Relaxed structures: Cmcm YBO3(100) on I-42d CuGaSe2(103)

2 cells of YBO3(100) on 2 of CuGaSe2(103), with [01-1] along [3-1-1]; the film is strained by +2.8% and −4.9% in the plane and +1.3% along its normal. The learned potential PET-MAD placed the film on the substrate, for up to three pairs of terminations. DFT then relaxed up to 6 Å on each side of the interface, with the rest of the substrate held and the rest of the film rigid, and the same atoms of each slab alone.

The interface (48 B, 32 Cu, 32 Ga, 144 O, 64 Se and 48 Y atoms), relaxed in r2SCAN+rVV10:
368
Lattice="2.7971 10.0444 0 -11.1886 0 0 0 0 60.48" pbc="T T F"
Se -7.337 9.321 6.809
Se -1.743 9.321 6.809
Se -7.104 5.571 7.447
Se -1.509 5.571 7.447
Cu -8.539 0.664 7.519
Cu -2.945 0.664 7.519
Cu -6.064 7.651 7.915
Cu -0.469 7.651 7.915
Ga -6.026 3.937 8.617
Ga -0.432 3.937 8.617
Se -6.943 1.71 8.716
Se -1.349 1.71 8.716
Ga -8.316 9.735 8.92
Ga -2.721 9.735 8.92
Se -4.186 7.808 9.349
Se 1.408 7.808 9.349
Cu -8.156 5.923 9.562
Cu -2.562 5.923 9.562
Se -9.761 4.074 10.12
Se -4.166 4.074 10.12
Cu -8.474 2.082 10.553
Cu -2.88 2.082 10.553
Se -9.805 0.133 10.933
Se -4.21 0.133 10.933
Ga -5.566 8.256 11.279
Ga 0.028 8.256 11.279
Se -7.026 6.341 11.659
Se -1.431 6.341 11.659
Ga -5.594 4.428 12.064
Ga 0 4.428 12.064
Se -6.993 2.483 12.436
Se -1.399 2.483 12.436
Cu -5.594 0.574 12.832
Cu 0 0.574 12.832
Se -4.174 8.691 13.217
Se 1.42 8.691 13.217
Cu -8.392 6.765 13.601
Cu -2.797 6.765 13.601
Se -9.79 4.856 13.997
Se -4.196 4.856 13.997
Ga -8.392 2.911 14.369
Ga -2.797 2.911 14.369
Se -9.812 0.984 14.754
Se -4.217 0.984 14.754
Ga -5.594 9.101 15.138
Ga 0 9.101 15.138
Se -6.993 7.157 15.511
Se -1.399 7.157 15.511
Cu -5.594 5.248 15.907
Cu 0 5.248 15.907
Se -6.971 3.321 16.291
Se -1.377 3.321 16.291
Cu -5.594 1.394 16.675
Cu 0 1.394 16.675
Se -4.196 9.53 17.072
Se 1.399 9.53 17.072
Ga -8.392 7.585 17.444
Ga -2.797 7.585 17.444
Se -4.217 5.658 17.828
Se 1.377 5.658 17.828
Ga -8.392 3.731 18.213
Ga -2.797 3.731 18.213
Se -9.79 1.786 18.585
Se -4.196 1.786 18.585
Cu -5.594 9.921 18.981
Cu 0 9.921 18.981
Se -6.971 7.995 19.366
Se -1.377 7.995 19.366
Cu -5.594 6.068 19.75
Cu 0 6.068 19.75
Se -6.993 4.159 20.146
Se -1.399 4.159 20.146
Ga -5.594 2.214 20.519
Ga 0 2.214 20.519
Se -7.015 0.287 20.903
Se -1.42 0.287 20.903
Ga -8.392 8.405 21.287
Ga -2.797 8.405 21.287
Se -4.196 6.46 21.66
Se 1.399 6.46 21.66
Cu -8.392 4.551 22.056
Cu -2.797 4.551 22.056
Se -9.768 2.624 22.44
Se -4.174 2.624 22.44
Cu -8.392 0.697 22.824
Cu -2.797 0.697 22.824
Se -6.993 8.832 23.221
Se -1.399 8.832 23.221
Ga -5.594 6.888 23.593
Ga 0 6.888 23.593
Se -7.015 4.961 23.977
Se -1.42 4.961 23.977
Ga -5.594 3.034 24.362
Ga 0 3.034 24.362
Se -6.993 1.089 24.734
Se -1.399 1.089 24.734
Cu -8.392 9.225 25.13
Cu -2.797 9.225 25.13
Se -4.145 7.299 25.476
Se 1.441 7.292 25.497
Cu -2.829 5.324 25.895
Cu -8.345 5.371 26.045
Se -9.786 3.448 26.313
Se -4.174 3.391 26.314
Ga -8.336 1.526 26.744
Ga -2.694 1.492 26.76
Se -1.454 9.68 27.02
Se -7.071 9.686 27.053
Ga -0.102 7.748 27.315
Ga -5.565 7.856 27.353
Se -6.623 5.656 27.708
Se -1.361 5.739 27.747
Cu -0.055 3.727 28.239
Cu -5.363 3.703 28.432
Se -1.441 1.859 28.74
Se -7.013 1.975 28.749
Ga -8.716 5.857 28.652
Cu -2.83 10.042 28.957
Cu 2.59 9.93 29.093
Se 1.369 7.861 29.238
Ga -3.101 6.189 29.342
Se -4.313 8.186 29.355
Se -3.704 4.136 30.07
Se -9.788 4.329 30.092
Ga -8.713 2.228 30.595
Se -9.779 0.111 30.816
Se -4.289 0.25 30.877
Ga -1.927 0.121 31.004
O -7.864 2.25 32.262
O -0.79 7.203 32.276
O 1.194 8.811 32.319
O -1.667 1.382 32.355
O 0.356 2.882 32.388
O -3.826 7.813 32.382
Y -3.892 2.64 32.519
O -5.859 3.737 32.472
O -5.944 6.466 32.475
Y -4.311 9.967 32.452
Y -0.209 5.063 32.558
Y -7.809 7.676 32.604
B 0.352 7.742 32.891
B -0.84 2.407 32.954
B -6.678 2.758 33.008
B -5.024 7.381 33.032
O -1.834 3.547 33.112
O 1.381 6.642 33.088
O -5.805 1.56 33.212
O -5.882 8.625 33.249
Y -2.323 7.57 34.07
O -0.472 1.927 34.347
Y -9.419 2.545 34.3
O 1.201 4.675 34.327
Y -5.877 5.084 34.295
O -1.662 5.501 34.35
O -0.081 8.217 34.285
Y -1.699 0.07 34.422
O -8.644 0.53 34.442
B -5.235 0.903 34.425
O -3.789 1.115 34.405
O -7.203 3.18 34.355
O -3.752 4.084 34.389
B -2.315 4.224 34.374
B -9.371 5.968 34.368
O -7.941 6.142 34.403
O -4.567 6.931 34.422
O -7.916 9.102 34.375
B -6.446 9.287 34.441
O -2.994 9.63 34.396
O -5.781 1.588 35.626
O -1.787 3.551 35.601
O 1.248 6.629 35.575
O -5.978 8.573 35.648
B -0.838 2.396 35.739
B 0.279 7.78 35.712
B -6.749 2.766 35.755
B -5.001 7.385 35.791
Y -3.804 2.595 36.318
O 0.387 2.822 36.345
O -5.934 3.78 36.331
Y -7.936 7.587 36.33
O 1.053 8.813 36.326
Y -7.265 0.047 36.394
O -1.609 1.379 36.368
O -7.93 2.352 36.428
Y -0.283 5.109 36.376
O -5.834 6.393 36.382
O -0.913 7.353 36.353
O -3.85 7.84 36.475
O -8.713 0.323 38.081
O -3.853 1.275 38.107
Y -9.37 2.576 38.112
O -3.696 3.878 38.107
O 1.159 4.833 38.082
O -1.72 5.345 38.081
O -8.049 6.297 38.107
Y -2.377 7.598 38.112
O -7.892 8.901 38.107
O -3.037 9.855 38.082
Y -1.677 0.067 38.162
Y -5.873 5.089 38.162
B -4.626 0.252 38.719
B -2.926 4.905 38.721
B -8.822 5.274 38.719
B -7.122 9.927 38.721
O -10.882 1.035 38.868
O -7.86 4.121 38.866
O -3.889 6.057 38.868
O -0.867 9.143 38.866
Y -7.271 0.066 40.101
O -5.036 0.703 40.101
O -1.679 1.533 40.101
B -0.233 1.716 40.101
O -7.905 2.144 40.099
Y -3.776 2.577 40.101
O 0.354 3.011 40.101
B -7.32 3.441 40.1
O -5.874 3.619 40.1
O -2.515 4.452 40.102
Y -0.278 5.088 40.101
O -9.232 5.725 40.101
O -5.875 6.556 40.101
B -4.429 6.738 40.101
O -0.912 7.166 40.099
Y -7.972 7.6 40.101
O -3.842 8.033 40.101
B -0.327 8.463 40.1
O 1.119 8.642 40.1
O -6.711 9.474 40.102
O -10.883 1.035 41.334
O -7.86 4.121 41.334
O -3.89 6.057 41.334
O -0.867 9.143 41.334
B -4.626 0.252 41.482
B -2.927 4.905 41.482
B -8.821 5.274 41.482
B -7.123 9.927 41.482
Y -1.678 0.067 42.041
Y -5.874 5.089 42.041
O -8.712 0.323 42.12
O -3.853 1.275 42.095
Y -9.369 2.577 42.09
O -3.697 3.879 42.095
O 1.159 4.831 42.119
O -1.719 5.345 42.12
O -8.049 6.297 42.095
Y -2.376 7.599 42.09
O -7.893 8.901 42.095
O -3.036 9.853 42.119
Y -7.272 0.065 43.842
O -1.598 1.367 43.837
O -7.932 2.322 43.812
O 0.378 2.834 43.811
O -5.951 3.786 43.837
Y -0.279 5.087 43.842
O -5.794 6.39 43.837
O -0.939 7.344 43.812
O -3.817 7.856 43.811
O 1.042 8.808 43.837
Y -3.775 2.578 43.892
Y -7.971 7.6 43.892
B -6.724 2.763 44.449
B 0.269 7.785 44.449
B -0.828 2.394 44.45
B -5.024 7.416 44.45
O -5.762 1.61 44.596
O -1.791 3.546 44.598
O 1.231 6.632 44.596
O -5.987 8.568 44.598
Y -1.678 0.066 45.83
O -8.737 0.5 45.831
B -5.222 0.93 45.83
O -3.776 1.108 45.83
O -0.417 1.941 45.832
Y -9.369 2.577 45.831
O -7.134 3.214 45.831
O -3.777 4.044 45.831
B -2.331 4.227 45.831
O 1.186 4.655 45.829
Y -5.874 5.088 45.83
O -1.744 5.522 45.831
B -9.418 5.952 45.83
O -7.971 6.13 45.83
O -4.613 6.963 45.832
Y -2.376 7.599 45.831
O -0.141 8.236 45.831
O -7.973 9.067 45.831
B -6.527 9.249 45.831
O -3.01 9.677 45.829
O -5.762 1.609 47.064
O -1.792 3.546 47.064
O 1.231 6.632 47.064
O -5.988 8.569 47.064
B -0.829 2.394 47.212
B -6.724 2.763 47.212
B -5.025 7.416 47.212
B 0.269 7.785 47.212
Y -7.271 0.066 47.82
O -1.599 1.367 47.825
O -7.931 2.32 47.848
Y -3.776 2.578 47.771
O -5.951 3.786 47.825
Y -0.278 5.088 47.82
O -5.795 6.39 47.825
O -0.938 7.342 47.848
Y -7.972 7.6 47.771
O 1.042 8.808 47.825
O 0.379 2.834 47.85
O -3.817 7.856 47.85
O -8.755 0.309 49.505
Y -9.37 2.578 49.519
O 1.207 4.845 49.503
O -1.762 5.331 49.505
Y -2.377 7.6 49.519
O -2.989 9.867 49.503
Y -1.676 0.067 49.583
O -3.818 1.27 49.601
O -3.731 3.886 49.599
Y -5.872 5.089 49.583
O -8.014 6.293 49.601
O -7.926 8.908 49.599
B -4.63 0.259 50.186
B -2.92 4.897 50.187
B -8.826 5.281 50.186
B -7.116 9.919 50.187
O -10.888 1.058 50.333
O -7.849 4.098 50.331
O -3.896 6.08 50.333
O -0.856 9.12 50.331
O -1.675 1.571 51.516
B -0.236 1.761 51.505
O -7.934 2.104 51.525
O 0.386 3.052 51.525
B -7.313 3.394 51.502
O -5.873 3.581 51.514
O -5.871 6.593 51.516
B -4.432 6.784 51.505
O -0.941 7.126 51.525
O -3.809 8.074 51.525
B -0.32 8.417 51.502
O 1.119 8.603 51.514
O -5.03 0.663 51.606
O -2.522 4.491 51.607
O -9.226 5.685 51.606
O -6.717 9.513 51.607
Y -3.775 2.578 51.667
Y -7.97 7.6 51.667
Y -7.272 0.066 51.942
Y -0.279 5.089 51.942
O 0.227 1.146 52.803
O -7.773 4.01 52.803
O -3.969 6.168 52.803
O -0.78 9.032 52.803
B -4.539 0.228 53.005
B -3.012 4.93 53.005
B -8.734 5.25 53.005
B -7.208 9.952 53.005
Y -1.676 0.064 53.222
Y -5.872 5.086 53.222
Y -9.368 2.578 53.268
Y -2.375 7.6 53.268
O -3.652 1.189 53.514
O -3.899 3.968 53.516
O -7.848 6.212 53.514
O -8.095 8.991 53.516
O -8.845 0.433 53.652
O 1.299 4.718 53.653
O -1.852 5.455 53.652
O -2.897 9.741 53.653

The strained slab of Cmcm YBO3(100) alone (48 B, 144 O and 48 Y atoms), relaxed in r2SCAN+rVV10:
240
Lattice="2.7971 10.0444 0 -11.1886 0 0 0 0 34.56" pbc="T T F"
O -7.824 2.219 6.604
O 0.237 2.953 6.605
O -0.831 7.241 6.604
O -3.959 7.975 6.605
O -1.82 1.47 6.732
O -5.768 3.702 6.732
O -6.016 6.492 6.732
O 1.225 8.724 6.732
Y -7.29 0.075 6.974
Y -3.794 2.586 7.027
Y -0.297 5.097 6.974
Y -7.99 7.609 7.027
B -0.928 2.427 7.245
B -6.66 2.745 7.245
B -5.123 7.449 7.245
B 0.333 7.767 7.245
O -5.702 1.51 7.456
O -1.886 3.662 7.456
O 1.291 6.532 7.456
O -6.082 8.684 7.456
Y -9.389 2.586 8.343
Y -2.396 7.608 8.343
Y -1.696 0.075 8.586
O -0.442 1.983 8.644
O -7.146 3.189 8.645
Y -5.892 5.097 8.586
O -4.638 7.005 8.644
O -0.154 8.211 8.645
O -8.722 0.546 8.727
B -5.239 0.896 8.745
O -3.797 1.079 8.737
O -3.791 4.093 8.737
B -2.349 4.276 8.745
O 1.134 4.626 8.727
O -1.729 5.568 8.727
B -9.434 5.918 8.745
O -7.992 6.102 8.737
O -7.987 9.115 8.737
B -6.545 9.298 8.745
O -3.062 9.648 8.727
O -5.774 1.599 9.918
O -1.814 3.573 9.918
O 1.219 6.621 9.918
O -6.01 8.595 9.918
B -0.838 2.388 10.06
B -6.75 2.784 10.061
B -5.034 7.41 10.06
B 0.243 7.806 10.061
O -1.65 1.38 10.648
O -5.938 3.792 10.648
O -5.846 6.402 10.648
O 1.055 8.814 10.648
Y -7.291 0.075 10.724
O -7.913 2.345 10.736
Y -3.794 2.586 10.661
O 0.326 2.826 10.735
Y -0.298 5.097 10.724
O -0.92 7.368 10.736
Y -7.99 7.608 10.661
O -3.87 7.848 10.735
O -8.732 0.331 12.395
O -3.872 1.284 12.42
Y -9.389 2.585 12.425
O -3.715 3.887 12.421
O 1.14 4.841 12.396
O -1.739 5.353 12.395
O -8.068 6.306 12.42
Y -2.396 7.607 12.425
O -7.911 8.909 12.421
O -3.056 9.864 12.396
Y -1.696 0.075 12.476
Y -5.892 5.097 12.476
B -4.645 0.261 13.033
B -2.945 4.913 13.034
B -8.841 5.283 13.033
B -7.141 9.935 13.034
O 0.288 1.043 13.182
O -7.879 4.13 13.18
O -3.908 6.065 13.182
O -0.886 9.152 13.18
Y -7.29 0.074 14.414
O -5.055 0.712 14.414
O -1.698 1.542 14.415
B -0.252 1.724 14.415
O -7.924 2.152 14.413
Y -3.795 2.586 14.414
O 0.335 3.019 14.414
B -7.339 3.449 14.414
O -5.893 3.628 14.414
O -2.534 4.46 14.415
Y -0.297 5.096 14.414
O -9.251 5.734 14.414
O -5.894 6.564 14.415
B -4.448 6.746 14.415
O -0.931 7.174 14.413
Y -7.991 7.608 14.414
O -3.861 8.041 14.414
B -0.346 8.471 14.414
O 1.1 8.65 14.414
O -6.73 9.483 14.415
O 0.287 1.044 15.648
O -7.879 4.129 15.648
O -3.909 6.066 15.648
O -0.886 9.151 15.648
B -4.645 0.26 15.796
B -2.946 4.913 15.796
B -8.84 5.282 15.796
B -7.142 9.935 15.796
Y -1.697 0.075 16.354
O -8.731 0.331 16.434
O -3.873 1.283 16.409
Y -9.388 2.585 16.404
O -3.716 3.887 16.409
O 1.14 4.839 16.432
Y -5.893 5.097 16.354
O -1.738 5.353 16.434
O -8.068 6.305 16.409
Y -2.395 7.607 16.404
O -7.912 8.909 16.409
O -3.055 9.862 16.432
O -7.951 2.33 18.126
O 0.359 2.842 18.125
O -0.958 7.353 18.126
O -3.836 7.864 18.125
Y -7.291 0.074 18.155
O -1.617 1.376 18.151
Y -3.794 2.586 18.205
O -5.97 3.795 18.15
Y -0.298 5.096 18.155
O -5.813 6.398 18.151
Y -7.99 7.608 18.205
O 1.023 8.817 18.15
B -0.847 2.402 18.764
B -6.743 2.772 18.763
B -5.043 7.424 18.764
B 0.25 7.794 18.763
O -5.781 1.619 18.91
O -1.81 3.554 18.912
O 1.212 6.641 18.91
O -6.006 8.576 18.912
Y -1.697 0.075 20.144
O -8.756 0.508 20.144
B -5.241 0.938 20.143
O -3.795 1.117 20.144
O -0.436 1.949 20.145
Y -9.388 2.585 20.144
O -7.153 3.223 20.144
O -3.796 4.053 20.145
B -2.35 4.235 20.144
O 1.167 4.663 20.143
Y -5.893 5.097 20.144
O -1.763 5.53 20.144
B -9.437 5.96 20.143
O -7.99 6.139 20.144
O -4.632 6.972 20.145
Y -2.395 7.607 20.144
O -0.16 8.245 20.144
O -7.992 9.075 20.145
B -6.546 9.257 20.144
O -3.029 9.685 20.143
O -5.781 1.618 21.378
O -1.811 3.555 21.378
O 1.212 6.64 21.378
O -6.007 8.577 21.378
B -0.848 2.402 21.526
B -6.743 2.771 21.526
B -5.044 7.424 21.526
B 0.25 7.793 21.526
Y -7.29 0.074 22.134
O -1.618 1.376 22.138
Y -3.795 2.586 22.084
O -5.97 3.794 22.139
Y -0.297 5.096 22.134
O -5.814 6.398 22.138
Y -7.991 7.608 22.084
O 1.022 8.816 22.139
O -7.95 2.328 22.162
O 0.36 2.842 22.164
O -0.957 7.351 22.162
O -3.836 7.864 22.164
O -8.774 0.317 23.819
Y -9.389 2.586 23.833
O 1.188 4.853 23.817
O -1.781 5.339 23.819
Y -2.396 7.608 23.833
O -3.008 9.875 23.817
Y -1.695 0.075 23.896
O -3.837 1.279 23.914
O -3.75 3.894 23.913
Y -5.891 5.097 23.896
O -8.033 6.301 23.914
O -7.946 8.916 23.913
B -4.649 0.268 24.5
B -2.939 4.905 24.501
B -8.845 5.29 24.5
B -7.135 9.928 24.501
O 0.281 1.066 24.647
O -7.868 4.106 24.645
O -3.915 6.088 24.647
O -0.875 9.129 24.645
O -1.694 1.579 25.83
B -0.255 1.77 25.819
O -7.952 2.112 25.839
O 0.367 3.06 25.838
B -7.332 3.403 25.816
O -5.892 3.59 25.828
O -5.89 6.602 25.83
B -4.451 6.792 25.819
O -0.96 7.134 25.839
O -3.828 8.082 25.838
B -0.339 8.425 25.816
O 1.1 8.612 25.828
O -5.049 0.671 25.92
O -2.541 4.5 25.921
O -9.245 5.694 25.92
O -6.736 9.522 25.921
Y -3.794 2.586 25.981
Y -7.989 7.608 25.981
Y -7.291 0.075 26.256
Y -0.298 5.097 26.256
O 0.208 1.155 27.116
O -7.792 4.018 27.116
O -3.988 6.177 27.116
O -0.799 9.041 27.116
B -4.558 0.236 27.318
B -3.031 4.939 27.319
B -8.753 5.258 27.318
B -7.227 9.961 27.319
Y -1.695 0.073 27.536
Y -5.891 5.095 27.536
Y -9.387 2.587 27.581
Y -2.394 7.609 27.581
O -3.671 1.198 27.828
O -3.918 3.977 27.83
O -7.867 6.22 27.828
O -8.114 8.999 27.83
O -8.864 0.441 27.966
O 1.28 4.727 27.966
O -1.871 5.463 27.966
O -2.916 9.749 27.966

The interface (48 B, 32 Cu, 32 Ga, 144 O, 64 Se and 48 Y atoms), relaxed in r2SCAN+rVV10:
368
Lattice="2.7971 10.0444 0 -11.1886 0 0 0 0 60.48" pbc="T T F"
Se -7.136 0.865 6.651
Se -1.542 0.865 6.651
Se -4.217 7.05 7.495
Se 1.378 7.05 7.495
Ga -3.285 9.265 7.742
Ga 2.309 9.265 7.742
Se -9.804 3.21 8.404
Se -4.21 3.21 8.404
Cu -8.228 1.285 8.706
Cu -2.634 1.285 8.706
Ga -8.753 5.297 8.66
Ga -3.159 5.297 8.66
Se -6.982 9.44 9.219
Se -1.388 9.44 9.219
Cu -5.501 7.519 9.49
Cu 0.094 7.519 9.49
Se -6.881 5.599 10.065
Se -1.287 5.599 10.065
Ga -5.575 3.526 10.36
Ga 0.02 3.526 10.36
Se -7.036 1.66 10.774
Se -1.441 1.66 10.774
Ga -8.364 9.808 11.164
Ga -2.77 9.808 11.164
Se -4.203 7.875 11.511
Se 1.391 7.875 11.511
Cu -8.403 5.951 11.899
Cu -2.809 5.951 11.899
Se -9.768 4.018 12.312
Se -4.174 4.018 12.312
Cu -8.392 2.091 12.696
Cu -2.797 2.091 12.696
Se -9.79 0.182 13.092
Se -4.196 0.182 13.092
Ga -5.594 8.282 13.464
Ga 0 8.282 13.464
Se -7.014 6.355 13.849
Se -1.42 6.355 13.849
Ga -5.594 4.428 14.233
Ga 0 4.428 14.233
Se -6.993 2.483 14.606
Se -1.399 2.483 14.606
Cu -5.594 0.574 15.002
Cu 0 0.574 15.002
Se -4.174 8.691 15.386
Se 1.42 8.691 15.386
Cu -8.392 6.765 15.77
Cu -2.797 6.765 15.77
Se -9.79 4.856 16.166
Se -4.196 4.856 16.166
Ga -8.392 2.911 16.539
Ga -2.797 2.911 16.539
Se -9.812 0.984 16.923
Se -4.217 0.984 16.923
Ga -5.594 9.101 17.308
Ga 0 9.101 17.308
Se -6.993 7.157 17.68
Se -1.399 7.157 17.68
Cu -5.594 5.248 18.076
Cu 0 5.248 18.076
Se -6.971 3.321 18.461
Se -1.377 3.321 18.461
Cu -5.594 1.394 18.845
Cu 0 1.394 18.845
Se -4.196 9.53 19.241
Se 1.399 9.53 19.241
Ga -8.392 7.585 19.614
Ga -2.797 7.585 19.614
Se -4.217 5.658 19.998
Se 1.377 5.658 19.998
Ga -8.392 3.731 20.382
Ga -2.797 3.731 20.382
Se -9.79 1.786 20.755
Se -4.196 1.786 20.755
Cu -5.594 9.921 21.151
Cu 0 9.921 21.151
Se -6.971 7.995 21.535
Se -1.377 7.995 21.535
Cu -5.594 6.068 21.919
Cu 0 6.068 21.919
Se -6.993 4.159 22.316
Se -1.399 4.159 22.316
Ga -5.594 2.214 22.688
Ga 0 2.214 22.688
Se -7.015 0.287 23.072
Se -1.42 0.287 23.072
Ga -8.392 8.405 23.457
Ga -2.797 8.405 23.457
Se -4.196 6.46 23.829
Se 1.399 6.46 23.829
Cu -8.392 4.551 24.225
Cu -2.797 4.551 24.225
Se -9.768 2.624 24.61
Se -4.174 2.624 24.61
Cu -8.392 0.697 24.994
Cu -2.797 0.697 24.994
Se -6.993 8.832 25.39
Se -1.399 8.832 25.39
Ga -5.6 6.867 25.743
Ga -0.016 6.865 25.736
Se -7.052 4.97 26.172
Se -1.438 4.951 26.18
Ga -5.588 3.074 26.556
Ga 0.048 3.058 26.601
Se -6.955 1.08 26.832
Se -1.44 1.151 26.914
Cu -8.461 9.269 27.243
Cu -2.846 9.187 27.251
Se 1.48 7.271 27.616
Se -4.169 7.242 27.693
Cu -2.721 5.312 28.242
Cu -8.268 5.38 28.221
Se -9.7 3.425 28.562
Se -4.33 3.52 28.59
Ga -8.272 1.488 28.795
Ga -2.85 1.595 28.843
Ga -6.031 7.589 29.134
Se -1.439 9.575 29.128
Ga -0.291 7.529 29.19
Se -7.101 9.714 29.173
Se -1.135 5.585 30.025
Se -7.133 5.926 30.264
Cu -5.618 4.026 30.524
Cu 0.39 3.023 30.583
Cu -0.14 0.445 30.848
Se -7.099 1.531 30.82
Cu -3.079 9.476 30.775
Se -1.875 1.988 30.92
O 1.742 9.008 32.419
O 0.73 3.221 32.509
O -5.348 4.036 32.477
O -8.394 4.639 32.519
O -3.43 8.352 32.451
O -1.365 9.695 32.537
O -10.314 0.514 32.626
Y -4.674 1.833 32.707
Y -1.366 4.471 32.742
O -3.37 5.562 32.664
Y -8.851 6.82 32.709
Y -5.427 9.556 32.775
B -9.601 4.192 33.098
B -4.192 4.557 33.188
B -2.558 9.233 33.183
B -8.326 9.501 33.167
O 0.663 5.409 33.276
O -7.328 8.373 33.303
O -6.244 0.386 33.434
O -3.248 3.381 33.388
Y -6.944 4.31 34.311
Y 0.116 9.359 34.278
Y -10.421 1.852 34.501
O -9.195 3.71 34.498
O -7.455 6.419 34.507
Y -3.407 6.855 34.492
O 0.857 7.323 34.544
O -2.149 8.71 34.523
O 2.359 9.937 34.517
O -8.222 0.886 34.587
B -6.761 1.039 34.645
O -3.283 1.395 34.558
O -6.131 2.321 34.631
B -2.714 2.707 34.601
O -1.274 2.903 34.569
O -4.711 4.953 34.559
O -1.249 5.904 34.558
B 0.198 6.049 34.552
B -6.854 7.72 34.562
O -5.421 7.935 34.571
O -6.268 0.317 35.836
O -3.249 3.378 35.806
O 0.713 5.344 35.759
O -7.424 8.378 35.768
B -9.527 4.162 35.902
B -4.237 4.548 35.943
B -2.507 9.175 35.942
B -8.402 9.545 35.924
O -10.407 0.541 36.486
O 0.869 3.168 36.541
Y -1.267 4.366 36.497
O -8.305 4.582 36.509
O -3.417 5.583 36.483
Y -5.451 9.375 36.508
O -1.293 9.597 36.541
Y -4.753 1.851 36.576
Y -8.96 6.865 36.556
O -3.307 8.182 36.558
O 1.628 9.113 36.612
O -5.367 4.109 36.665
O -8.186 0.625 38.278
O -3.331 1.579 38.253
Y -10.363 1.835 38.333
O -6.209 2.091 38.252
O -1.35 3.044 38.278
Y -6.866 4.345 38.282
O -1.193 5.647 38.278
O -7.526 6.601 38.253
Y -3.37 6.857 38.333
O 0.784 7.113 38.252
O -5.546 8.066 38.278
Y 0.126 9.367 38.282
B -7.416 1.651 38.891
B -2.123 2.021 38.89
B -0.423 6.673 38.891
B -6.319 7.043 38.89
O -1.161 0.868 39.037
O -8.379 2.803 39.039
O -5.357 5.89 39.037
O -1.386 7.825 39.039
B -0.621 0.187 40.271
O -10.363 0.366 40.271
O -7.005 1.198 40.272
Y -4.768 1.834 40.271
O -2.533 2.472 40.271
O 0.824 3.302 40.272
B -8.919 3.484 40.272
O -5.402 3.912 40.27
Y -1.273 4.346 40.271
O -8.332 4.779 40.271
B -4.817 5.209 40.271
O -3.37 5.388 40.271
O -0.012 6.221 40.272
Y -8.963 6.856 40.271
O -6.729 7.494 40.271
O -3.372 8.324 40.272
B -1.926 8.506 40.272
O 1.591 8.934 40.27
Y -5.469 9.368 40.271
O -1.339 9.802 40.271
O -1.161 0.867 41.505
O -8.379 2.804 41.505
O -5.356 5.889 41.505
O -1.387 7.826 41.505
B -7.417 1.651 41.653
B -2.123 2.02 41.653
B -0.424 6.673 41.653
B -6.318 7.042 41.653
Y -10.364 1.835 42.211
Y -3.371 6.857 42.211
O -8.187 0.625 42.266
O -3.33 1.577 42.289
O -6.209 2.091 42.291
O -1.35 3.043 42.266
Y -6.866 4.345 42.261
O -1.194 5.647 42.266
O -7.526 6.599 42.289
O 0.784 7.113 42.291
O -5.546 8.066 42.266
Y 0.127 9.367 42.261
O -10.441 0.532 44.007
Y -4.769 1.834 44.012
O -10.284 3.136 44.008
O -5.428 4.09 43.983
O -8.307 4.602 43.982
O -3.448 5.555 44.007
Y -8.964 6.856 44.012
O -3.291 8.158 44.008
O 1.564 9.113 43.983
O -1.314 9.624 43.982
Y -1.272 4.346 44.062
Y -5.468 9.368 44.062
B -9.514 4.162 44.621
B -4.221 4.532 44.62
B -2.521 9.184 44.621
B -8.416 9.554 44.62
O -6.281 0.292 44.769
O -3.259 3.379 44.767
O 0.712 5.314 44.769
O -7.455 8.401 44.767
O -8.267 0.791 46.002
B -6.821 0.973 46.001
O -3.304 1.401 46
Y -10.364 1.835 46.001
O -6.234 2.268 46.001
B -2.719 2.698 46.001
O -1.273 2.877 46.001
O -9.103 3.709 46.002
Y -6.865 4.345 46.001
O -4.631 4.983 46.001
O -1.274 5.813 46.002
B 0.172 5.995 46.001
O -7.499 6.423 46
Y -3.371 6.857 46.001
O 0.759 7.29 46.001
B -6.915 7.72 46.001
O -5.468 7.899 46.001
O -2.11 8.732 46.002
Y 0.127 9.367 46.001
O 2.362 10.005 46.001
O -6.282 0.293 47.235
O -3.258 3.378 47.235
O 0.711 5.315 47.235
O -7.454 8.4 47.235
B -9.515 4.162 47.383
B -4.22 4.531 47.383
B -2.522 9.184 47.383
B -8.416 9.553 47.383
Y -1.273 4.346 47.941
Y -5.469 9.368 47.941
O -10.441 0.532 47.996
Y -4.768 1.834 47.991
O -10.284 3.136 47.995
O -5.428 4.088 48.019
O -8.307 4.602 48.021
O -3.448 5.554 47.996
Y -8.964 6.856 47.991
O -3.292 8.158 47.995
O 1.565 9.111 48.019
O -1.314 9.624 48.021
O -3.283 1.591 49.674
O -6.252 2.077 49.676
Y -6.867 4.346 49.69
O -7.479 6.613 49.674
O 0.741 7.099 49.676
Y 0.126 9.368 49.69
O -8.22 0.632 49.77
Y -10.361 1.835 49.753
O -1.315 3.039 49.772
O -1.228 5.654 49.77
Y -3.368 6.857 49.753
O -5.511 8.061 49.772
B -7.41 1.643 50.358
B -2.127 2.028 50.357
B -0.417 6.665 50.358
B -6.323 7.05 50.357
O -1.15 0.844 50.502
O -8.385 2.826 50.504
O -5.346 5.867 50.502
O -1.392 7.848 50.504
B -0.614 0.141 51.673
O -10.363 0.327 51.685
O 0.828 3.34 51.687
B -8.922 3.53 51.676
O -5.43 3.872 51.696
O -8.299 4.82 51.696
B -4.809 5.163 51.673
O -3.37 5.35 51.685
O -3.368 8.362 51.687
B -1.929 8.552 51.676
O 1.563 8.894 51.696
O -1.306 9.843 51.696
O -7.011 1.238 51.778
O -2.527 2.431 51.777
Y -1.272 4.346 51.838
O -0.018 6.26 51.778
O -6.723 7.454 51.777
Y -5.467 9.368 51.838
Y -4.769 1.835 52.113
Y -8.965 6.857 52.113
O -1.074 0.756 52.973
O -8.459 2.915 52.973
O -5.27 5.779 52.973
O -1.466 7.937 52.973
B -7.502 1.676 53.176
B -2.035 1.996 53.175
B -0.509 6.699 53.176
B -6.231 7.018 53.175
Y -10.362 1.833 53.393
Y -6.865 4.347 53.439
Y -3.369 6.855 53.393
Y 0.128 9.369 53.439
O -8.389 0.715 53.687
O -1.149 2.958 53.685
O -1.396 5.737 53.687
O -5.345 7.98 53.685
O -3.191 1.465 53.823
O -6.342 2.201 53.823
O -7.387 6.487 53.823
O 0.651 7.224 53.823
